Relaxed structures: PtSeS on MgAl2Se4

In the stack, the two sheets are strained by up to about 3% to share a cell.

The stack (Al14Mg7Pt9S9Se37), relaxed in r2SCAN+rVV10:
76
Lattice="10.5332 0 0 -5.2666 9.122 0 0 0 29.5002" pbc="T T F"
Se 0 0 7.061
Se 6.771 1.303 7.061
Se 3.009 2.607 7.061
Se -0.752 3.909 7.061
Se 6.019 5.213 7.061
Se 2.257 6.516 7.061
Se -1.505 7.819 7.06
Al 4.514 0.869 8.074
Al 0.752 2.172 8.075
Al 7.524 3.475 8.075
Al 3.762 4.779 8.075
Al 0 6.082 8.074
Al -3.762 7.385 8.074
Al 3.009 8.688 8.074
Se 4.514 0.869 10.37
Se 0.752 2.172 10.371
Se 7.524 3.475 10.371
Se 3.762 4.778 10.371
Se 0 6.081 10.368
Se -3.762 7.384 10.371
Se 3.01 8.688 10.37
Mg 0 0 11.797
Mg 6.771 1.303 11.797
Mg 3.009 2.606 11.797
Mg -0.752 3.909 11.797
Mg 6.019 5.212 11.797
Mg 2.256 6.516 11.797
Mg -1.505 7.819 11.797
Se 2.258 0.432 13.203
Se 9.028 1.736 13.205
Se 5.265 3.038 13.193
Se 1.502 4.348 13.198
Se -2.251 5.648 13.195
Se 4.513 6.953 13.198
Se 0.75 8.251 13.196
Al 2.254 0.431 15.497
Al 9.031 1.734 15.499
Al 5.264 3.035 15.485
Al 1.5 4.35 15.491
Al -2.246 5.647 15.488
Al 4.514 6.959 15.492
Al 0.748 8.25 15.489
Se 0.005 0.001 16.515
Se 6.762 1.293 16.49
Se 2.999 2.615 16.484
Se -0.751 3.906 16.506
Se 6.029 5.211 16.462
Se 2.259 6.526 16.499
Se -1.503 7.816 16.509
S 0.315 2.197 19.865
S 3.839 2.193 19.891
S 7.342 2.215 19.888
S -1.455 5.247 19.872
S 2.068 5.22 19.882
S 5.561 5.235 19.906
S -3.209 8.279 19.865
S 0.321 8.28 19.864
S 3.813 8.273 19.872
Pt 0.307 0.17 21.136
Pt 3.825 0.163 21.139
Pt 7.333 0.174 21.142
Pt -1.44 3.218 21.145
Pt 2.069 3.202 21.149
Pt -3.206 6.256 21.148
Pt 0.31 6.251 21.137
Pt 5.58 3.21 21.169
Pt 3.812 6.251 21.159
Se 2.066 1.168 22.555
Se 5.576 1.171 22.563
Se 9.09 1.19 22.555
Se 0.319 4.228 22.557
Se 3.815 4.221 22.571
Se 7.344 4.233 22.567
Se -1.442 7.261 22.552
Se 2.051 7.273 22.56
Se 5.57 7.273 22.561
